Relaxed structures: amorphous Ta85Ge10Si5 oxide

A learned potential made each cell by melting and quenching, and DFT then relaxed it at 0 K.

A cell of the glass, with its volume free (Ge3O70Si2Ta24), relaxed in r2SCAN+rVV10:
99
Lattice="11.0431 0 0 0 11.0431 0 0 0 11.0431" pbc="T T T"
O 7.299 8.028 0.027
Ta 8.247 4.514 0.125
O 6.541 5.452 0.147
Ge 0.476 3.271 0.197
Ta 6.154 9.529 0.259
O 1.781 9.639 0.271
O 1.677 6.814 0.362
O 10.292 8.517 0.726
O 5.985 1.757 0.918
Ge 3.22 10.348 0.967
O 1.019 1.866 1.071
O 3.384 1.121 1.207
Ta 4.359 2.626 1.31
O 9.303 5.757 1.311
O 7.631 10.004 1.542
O 0.556 4.419 1.64
O 4.749 9.458 1.601
O 10.665 10.856 1.713
O 7.815 3.632 1.772
O 3.413 4.371 1.818
Ta 1.859 5.684 1.791
Ta 9.358 9.564 2.084
O 9.914 2.205 2.229
Si 0.142 1.225 2.283
O 2.568 10.317 2.636
O 0.641 6.849 2.807
Si 8.691 2.921 2.924
O 5.116 2.929 3.113
Ta 9.73 6.102 3.081
O 9.447 8.011 3.327
O 5.178 0.292 3.606
O 0.801 1.205 3.748
O 7.83 1.79 3.654
O 2.49 5.638 3.743
O 5.406 5.559 3.73
O 7.938 6.176 3.731
O 9.353 4.118 3.867
O 9.319 10.374 3.866
Ta 3.948 4.39 3.979
Ta 3.78 10.029 4.026
O 2.926 8.225 4.201
O 2.915 2.788 4.339
Ta 6.115 1.696 4.457
Ta 1.487 7.218 4.764
O 10.785 5.89 4.858
O 0.369 8.701 5.031
O 6.594 3.593 5.125
Ta 6.862 5.419 5.062
O 5.208 9.099 5.069
O 2.883 0.014 5.243
Ta 9.507 9.104 5.282
Ta 1.758 1.675 5.369
O 7.692 8.46 5.502
O 0.59 3.272 5.592
O 7.055 0.633 5.902
Ta 10.147 4.303 5.889
O 4.077 4.694 5.857
O 4.856 1.734 5.955
O 5.745 6.556 6.196
O 9.124 2.667 6.277
O 8.357 5.433 6.358
O 2.227 6.625 6.407
O 0.516 0.598 6.5
Ta 6.119 8.486 6.539
O 9.259 10.429 6.604
O 9.849 7.806 6.768
Ge 5.67 0.807 7.192
Ta 8.788 1.109 7.209
O 2.444 2.256 7.198
Ta 3.896 5.963 7.243
O 4.276 7.984 7.426
O 10.523 5.048 7.574
O 5.514 10.113 7.629
Ta 9.368 6.559 8.021
O 2.554 10.44 8.007
O 7.434 7.584 8.11
O 7.125 1.386 8.206
Ta 0.827 0.253 8.343
O 3.087 4.616 8.288
O 10.012 1.132 8.593
O 4.7 1.611 8.586
O 5.225 5.911 8.7
Ta 3.702 9.206 8.849
Ta 2.945 2.826 8.922
O 0.184 9.749 9.172
O 10.566 7.171 9.345
O 2.368 8.056 9.283
O 1.689 1.435 9.536
O 8.308 5.689 9.504
Ta 6.566 6.749 9.754
O 5.264 8.304 9.902
Ta 6.126 1.777 10.029
O 7.379 3.109 10.083
O 1.807 3.808 10.265
O 6.732 10.997 10.252
O 4.444 3.018 10.437
O 4.174 10.412 10.41
Ta 0.651 8.329 10.462
O 9.923 3.593 10.677

A cell of the glass, with its volume free (Ge3O73SiTa26), relaxed in r2SCAN+rVV10:
103
Lattice="11.2678 0 0 0 11.2678 0 0 0 11.2678" pbc="T T T"
O 1.379 0.906 0.058
O 4.314 10.955 0.227
Ta 9.437 10.556 0.336
O 7.578 0.044 0.394
O 7.364 3.107 0.413
O 4.325 5.751 0.357
O 8.768 8.83 0.388
Ge 3.804 9.337 0.792
Ta 10.543 5.792 1.02
Ta 7.654 7.364 1.096
O 2.108 9.269 1.261
O 9.329 4.189 1.394
O 6.805 5.583 1.507
O 3.572 1.764 1.735
O 0.631 5.01 2.043
Ta 4.953 5.085 2.068
O 9.822 11 2.068
O 9.38 6.733 2.282
O 4.638 8.904 2.256
O 5.64 3.297 2.408
Ta 7.765 3.518 2.401
O 3.146 4.727 2.594
O 7.117 8.394 2.571
O 5.583 0.05 2.719
Ge 1.785 8.624 2.835
O 0.471 7.443 2.876
O 8.11 1.887 2.992
Ta 4.83 1.602 3.231
Ta 1.777 5.726 3.467
O 2.805 7.354 3.541
O 5.256 6.043 3.586
O 9.844 9.1 3.747
Ta 5.888 9.406 3.725
O 1.552 10.057 3.814
Ta 9.268 10.873 3.938
O 7.417 4.599 3.993
O 3.276 1.234 4.229
Ta 10.094 7.276 4.221
O 7.46 10.504 4.24
O 10.319 1.193 4.252
O 11.259 5.666 4.645
O 8.456 6.812 4.838
O 4.366 10.117 4.774
O 5.777 1.96 4.88
O 6.094 7.97 4.981
O 2.276 4.93 5.104
Ta 6.614 6.06 5.064
Ta 2.643 10.893 5.082
O 10.128 10.617 5.832
O 10.836 3.16 5.851
O 10.816 7.979 5.916
O 1.347 0.772 6.007
Ta 10.789 1.231 6.079
Ta 0.752 4.508 6.236
O 5.151 5.314 6.181
Ge 5.677 1.544 6.549
O 2.341 9.613 6.465
O 8.285 9.09 6.664
O 7.473 5.514 6.848
O 6.234 11.163 6.826
O 8.938 1.455 6.873
O 3.972 1.498 7.051
O 1.939 3.346 7.172
Ta 10.122 9.065 7.28
O 6.413 2.882 7.411
O 0.06 5.407 7.691
Ta 6.068 4.715 7.761
Si 3.075 2.522 7.976
Ta 7.238 10 7.956
O 4.173 8.611 8.078
O 0.345 9.984 8.145
O 11.015 1.204 8.245
Ta 2.375 9.128 8.259
O 6.831 8.141 8.38
O 4.073 3.724 8.571
O 1.465 7.577 8.611
O 10.083 7.662 8.631
Ta 9.046 1.406 8.739
O 8.986 10.408 8.653
O 4.832 6.058 8.934
O 7.207 0.803 9.087
O 2.398 1.701 9.187
O 8.972 3.185 9.222
Ta 0.069 6.433 9.385
O 6.952 4.833 9.536
Ta 5.31 7.859 9.457
O 5.887 9.999 9.552
O 2.346 10.476 9.563
Ta 0.616 0.139 9.717
O 1.87 5.498 9.788
Ta 3.529 4.92 10.103
O 4.972 1.789 10.378
O 10.52 4.872 10.444
O 9.934 0.888 10.452
Ta 6.077 0.295 10.601
O 3.805 8.358 10.626
Ta 8.373 4.318 10.655
O 11.097 10.031 10.771
O 3.019 3.44 11.119
O 8.707 6.218 11.125
O 6.3 7.754 11.127
Ta 3.165 1.549 11.211
O 0.138 7.106 11.21

A cell of the glass, with its volume free (Ge3O73SiTa26), relaxed in r2SCAN+rVV10:
103
Lattice="11.3949 0 0 0 11.3949 0 0 0 11.3949" pbc="T T T"
Ta 6.525 1.196 0.002
O 11.159 10.218 0.084
O 10.859 7.646 0.325
Ge 0.898 8.697 0.313
O 2.038 7.186 0.39
O 3.227 10.854 0.508
O 8.348 4.101 0.639
O 3.85 4.989 0.551
O 8.329 6.63 0.652
Ta 1.094 2.498 0.812
O 2.966 2.473 0.813
O 5.742 2.707 0.916
O 8.475 0.825 1.008
Ge 4.261 3.488 1.37
O 6.141 11.327 1.425
O 1.008 0.846 1.69
O 1.486 9.3 1.839
O 9.141 9.92 1.81
O 11.358 3.394 2.07
Ta 8.023 5.356 2.124
Ta 2.334 10.953 2.236
Ta 7.681 11.26 2.603
O 6.253 5.273 2.667
O 7.108 9.287 2.845
O 4.017 3.904 3.059
O 8.62 7 3.078
O 9.115 4.324 3.216
O 5.033 7.562 3.179
O 3.845 10.095 3.171
O 3.069 1.161 3.306
O 7.457 1.73 3.264
Ta 9.268 8.703 3.419
Ta 4.378 5.79 3.548
O 2.58 6.386 3.547
O 11.059 8.182 3.605
Ta 5.427 9.324 3.723
Ta 10.871 3.654 3.941
O 1.122 10.824 3.875
O 0.186 5.405 4.137
O 8.989 10.785 4.077
O 6.215 11.189 4.151
O 10.146 1.831 4.427
O 1.162 2.827 4.527
Ta 1.037 7.046 4.593
Ta 6.543 1.644 4.908
Ta 2.789 1.914 4.97
O 2.092 8.655 5.01
O 8.567 8.631 5.232
O 4.739 1.846 5.29
O 4.521 5.65 5.338
O 7.017 3.481 5.471
O 5.731 8.822 5.542
Ta 9.607 0.543 5.6
Ta 1.269 10.242 5.587
O 9.859 4.138 5.676
O 2.314 0.406 6.038
O 11.186 7.514 6.042
O 10.842 10.5 6
O 7.765 0.855 6.116
O 3.024 3.449 6.273
Ta 8.229 4.587 6.363
O 2.005 6.302 6.375
O 7.678 6.438 6.502
Ta 7.244 8.308 6.518
Ta 3.348 5.085 6.982
O 10.189 1.407 7.202
O 1.438 9.051 7.567
O 5.174 5.338 7.739
O 11.09 5.429 7.685
Ta 0.277 7.288 7.84
O 7.805 9.685 7.761
O 8.216 4.098 8.102
O 5.961 8.038 8.082
O 0.848 2.965 8.331
O 0.788 11.291 8.588
O 2.764 4.892 8.776
O 10.194 7.822 8.784
Ta 11.122 1.444 8.862
Si 1.752 10.024 8.856
O 3.266 10.605 8.931
Ta 5.808 6.363 9.139
Ta 0.197 4.487 9.235
O 1.071 6.44 9.472
Ta 7.086 9.319 9.504
O 10.15 3.14 9.63
O 7.518 7.396 9.734
O 9.758 0.506 9.835
O 4.248 6.754 10.027
O 6.729 4.99 10.052
O 9.842 5.431 10.072
O 1.579 9.065 10.12
O 7.554 2.239 10.151
Ta 8.345 3.913 10.157
O 5.023 0.832 10.335
O 5.344 9.423 10.304
Ge 4.144 10.71 10.439
O 7.397 11.005 10.392
Ta 9.403 7.206 10.648
O 8.809 9.146 10.559
O 0.586 1.695 10.656
Ta 2.629 5.84 10.7
O 1.246 4.35 10.978
Ta 9.441 10.817 11.318

A cell of the glass, with its volume free (Ge3O70Si2Ta24), relaxed in r2SCAN+rVV10:
99
Lattice="11.3154 0 0 0 11.3154 0 0 0 11.3154" pbc="T T T"
Ta 10.649 0.037 0.05
O 10.653 9.299 0.186
O 6.213 9.316 0.25
O 5.784 1.522 0.532
Ta 5.763 5.692 0.83
O 1.1 11.147 0.82
O 10.398 1.728 0.877
O 10.597 6.932 0.923
Ta 2.908 4.428 1.115
Ge 9.435 8.367 1.225
Ta 2.769 10.184 1.415
O 1.825 5.851 1.527
O 1.743 8.51 1.471
O 5.553 7.232 1.744
O 3.411 0.692 1.805
Si 6.406 1.266 2.02
O 7.933 1.802 2.003
O 7.003 4.681 1.954
O 1.915 3.078 2.07
O 7.966 8.54 2.113
O 4.5 4.514 2.197
Ta 6.117 9.134 2.234
O 4.223 9.39 2.289
O 9.962 10.902 2.283
Ta 0.709 7.207 2.373
O 6.396 11.017 2.409
Ta 9.688 1.608 2.702
O 10.494 8.523 2.732
Ta 2.062 1.413 2.934
O 5.703 2.18 3.191
O 1.945 10.639 3.277
O 0.227 0.967 3.485
Ta 0.029 10.191 3.518
O 10.165 3.214 3.585
Ta 6.257 4.034 3.575
O 1.163 8.427 3.935
O 0.744 6.074 3.997
O 6.129 8.671 4.14
O 2.91 2.016 4.414
O 8.985 1.213 4.536
O 5.992 5.865 4.514
O 7.69 3.671 4.65
O 8.448 6.746 4.558
O 4.736 3.816 4.948
O 10.596 9.992 5.167
Ta 9.474 2.823 5.421
Ta 7.02 7.703 5.416
O 3.076 6.163 5.511
Ta 1.404 7.141 5.468
O 4.273 0.055 5.57
Ta 4.397 1.971 5.733
O 10.146 4.678 5.918
Ge 9.532 6.238 5.864
O 10.708 7.606 5.883
Ta 4.774 5.549 5.985
O 2.335 8.77 6.076
O 7.962 9.287 6.051
O 1.372 0.206 6.15
O 10.84 2.017 6.514
O 5.671 7.133 6.64
Ta 2.928 10.456 6.555
O 6.037 2.073 6.658
Ta 9.702 9.184 6.756
O 8.464 2.868 7.117
O 8.485 7.047 7.084
O 3.363 2.272 7.183
O 1.144 6.561 7.291
O 5.268 4.448 7.41
O 10.045 10.891 7.438
Ta 0.283 0.73 7.681
Ta 6.87 3.354 7.894
O 4.104 9.837 7.939
O 1.914 10.776 8.308
O 7.489 5.086 8.391
O 2.808 4.709 8.458
O 10.165 8.518 8.516
O 1.179 2.198 8.634
Ge 2.034 6.246 8.769
O 7.241 8.54 8.825
O 3.278 7.472 9.011
Ta 2.797 2.916 9.08
Ta 7.98 6.734 9.201
Ta 2.862 9.322 9.335
O 11.065 0.392 9.619
O 6.687 2.561 9.586
O 9.708 6.207 9.552
O 4.227 1.758 9.682
O 1.101 8.811 9.733
O 6.247 11.295 9.674
O 0.886 6.303 10.075
Si 5.714 1.406 10.234
Ta 10.862 7.732 10.156
Ta 7.347 9.826 10.239
O 6.862 6.151 10.686
O 2.416 3.429 10.847
O 8.68 8.132 10.812
O 3.508 9.986 10.942
O 8.722 10.898 10.93
O 4.172 5.323 11.169

A cell of the glass, with its volume free (Ge3O73SiTa26), relaxed in r2SCAN+rVV10:
103
Lattice="11.2469 0 0 0 11.2469 0 0 0 11.2469" pbc="T T T"
Ta 2.127 2.009 0.111
Ta 0.166 4.796 0.148
O 9.652 4.19 0.199
Ge 11.075 7.957 0.155
O 7.869 10.298 0.186
Ta 4.357 11.049 0.152
O 1.777 3.879 0.318
O 4.443 4.46 0.285
O 7.478 2.609 0.516
O 3.703 1.491 0.974
O 5.366 6.586 1.228
O 3.381 9.731 1.249
O 5.788 11.02 1.403
O 0.995 1.611 1.779
O 0.253 7.889 1.801
O 0.174 5.317 2.006
O 2.766 6.182 2.139
O 7.389 8.647 2.076
Ta 4.364 4.846 2.215
Ta 7.521 10.566 2.164
O 9.56 2.504 2.276
O 9.283 11.201 2.254
Ta 7.677 2.884 2.411
O 5.907 3.754 2.438
O 0.317 10.451 2.65
Ta 6.137 7.322 2.78
Si 3.483 9.409 2.811
Ta 10.824 1.149 2.873
O 7.643 6.089 2.874
O 3.061 3.695 3.027
Ta 1.185 6.651 2.955
O 7.16 1.246 3.121
O 4.891 8.734 3.169
O 2.264 8.469 3.436
O 5.026 5.929 3.675
O 3.121 10.736 3.71
O 0.291 2.874 4.143
O 8.053 3.839 4.087
O 7.357 10.272 4.22
O 0.056 7.971 4.298
Ta 0.937 9.858 4.254
O 9.266 1.437 4.64
O 1.515 5.607 4.647
O 0.404 0.526 4.659
Ta 2.163 3.407 4.657
Ta 7.845 5.599 4.699
O 6.84 7.474 4.844
O 2.895 1.753 4.995
O 5.53 1.076 5.098
O 9.531 6.239 5.064
Ta 7.452 0.919 5.192
Ta 3.92 0.17 5.492
O 5.095 9.839 5.637
O 3.42 4.4 5.745
Ta 10.702 2.066 5.845
Ta 6.798 9.07 5.902
O 11.002 9.686 5.932
O 2.276 10.11 5.864
Ta 10.519 7.596 6.088
O 6.976 5.011 6.339
Ta 2.739 6.074 6.362
O 8.833 8.51 6.388
O 7.438 2.242 6.519
O 1.371 7.583 6.464
O 1.082 3.054 6.556
O 7.793 10.785 6.602
O 9.901 3.543 6.727
O 10.16 0.711 7.012
O 4.085 7.056 7.093
O 3.735 0.496 7.363
O 10.611 6.134 7.365
Ta 1.48 9.357 7.411
O 6.161 8.5 7.574
Ta 9.564 10.198 7.578
O 5.105 2.736 7.73
Ta 6.714 3.682 7.664
Ta 0.126 4.451 7.699
O 1.885 5.294 7.79
O 10.893 8.721 8.015
O 1.13 11.058 8.206
O 2.91 8.933 8.477
Ge 4.094 1.645 8.668
Ta 4.684 8.219 8.829
O 8.265 9.284 8.789
O 5.846 4.911 8.903
O 8.069 3.405 9.001
O 9.958 10.952 9.286
O 2.802 2.448 9.528
O 11.225 4.095 9.456
O 4.025 6.767 9.807
O 5.043 0.889 9.915
Ta 0.493 11.123 9.98
O 6.379 7.584 10.104
O 4.812 9.608 10.101
Ta 7.87 8.735 10.468
O 2.383 0.074 10.635
O 0.279 1.594 10.621
Ta 5.469 5.714 10.568
Ge 8.129 3.826 10.696
O 0.475 6.499 10.664
O 0.465 9.411 10.775
O 7.284 5.288 11.087
O 9.358 7.787 11.061

A cell of the glass, with its volume free (Ge3O70Si2Ta24), relaxed in r2SCAN+rVV10:
99
Lattice="11.2089 0 0 0 11.2089 0 0 0 11.2089" pbc="T T T"
O 5.763 5.274 0.114
O 6.632 9.629 0.103
O 8.425 6.131 0.328
Ta 5.305 3.416 0.357
Ta 2.935 10.529 0.423
O 8.94 3.495 0.716
O 10.934 6.904 0.719
O 8.146 0.785 0.847
Ta 10.006 5.185 0.816
O 1.686 9.115 0.931
Ta 6.385 0.069 1.119
Ge 6.916 6 1.189
O 10.483 9.542 1.345
O 5.821 1.916 1.434
O 1.64 3.198 1.404
Si 8.954 2.069 1.48
O 4.398 10.687 1.489
O 10.504 1.6 1.587
O 6.384 7.544 1.697
O 1.694 0.201 1.794
O 4.528 3.961 2.223
O 2.045 5.799 2.376
O 7.134 4.82 2.487
Ta 0.618 9.773 2.648
O 10.288 5.038 2.687
Ta 0.76 1.677 2.81
O 6.559 10.264 2.766
O 8.237 2.321 2.915
Ta 2.841 4.038 2.865
Ta 6.061 8.534 3.31
O 4.428 7.398 3.366
O 2.087 8.784 3.389
O 2.351 2.44 3.718
Ta 2.646 7.001 3.688
O 10.663 8.553 3.725
O 0.281 0.083 3.784
O 10.911 2.812 3.927
Ta 7.02 3.489 3.855
O 7.706 7.934 3.961
O 5.896 2.046 4.412
Ta 10.157 4.474 4.515
O 3.274 5.112 4.494
O 5.908 4.668 4.923
Ta 9.317 8.166 4.927
O 8.469 3.838 5.048
O 9.698 6.319 5.003
O 5.415 8.962 5.064
O 1.522 6.99 5.229
O 9.42 10.221 5.271
O 0.368 4.489 5.794
O 3.846 0.059 5.85
O 6.514 11.082 5.959
Ta 5.298 1.352 6.083
O 4.125 2.96 6.174
Ta 4.534 4.763 6.211
O 1.18 9.895 6.177
Si 6.184 9.563 6.366
Ge 1.261 5.806 6.487
O 5.342 6.727 6.594
O 7.563 8.711 6.609
Ta 10.573 10.296 6.68
O 10.09 8.252 6.795
Ta 2.939 9.933 6.924
O 2.893 5.454 7.144
O 6.766 2.146 7.185
O 11.002 0.806 7.483
O 2.787 8.182 7.549
O 5.035 9.523 7.579
O 5.511 4.602 7.921
O 0.718 6.399 8.008
O 8.024 6.377 8.021
O 4.74 1.252 8.198
Ta 5.992 6.397 8.244
Ta 8.663 8.132 8.27
O 9.478 10.163 8.26
O 2.394 11.052 8.281
O 6.991 10.813 8.562
O 2.288 2.818 8.766
Ge 3.149 1.329 8.924
Ta 6.85 1.503 8.941
Ta 2.457 6.77 8.929
O 6.841 8.201 9.142
O 4.417 6.852 9.229
Ta 10.452 0.692 9.299
O 8.718 1.482 9.36
Ta 5.761 9.803 9.625
O 9.763 8.045 9.784
O 2.243 5.19 10.003
O 1.512 7.972 9.983
O 0.273 2.015 10.085
O 6.399 2.962 10.089
O 3.922 9.658 10.211
O 11.197 10.415 10.19
O 5.721 0.488 10.43
Ta 1.629 3.455 10.535
O 2.788 0.924 10.618
O 11.195 4.448 10.798
O 3.63 3.259 10.94
Ta 11.182 8.552 11.008
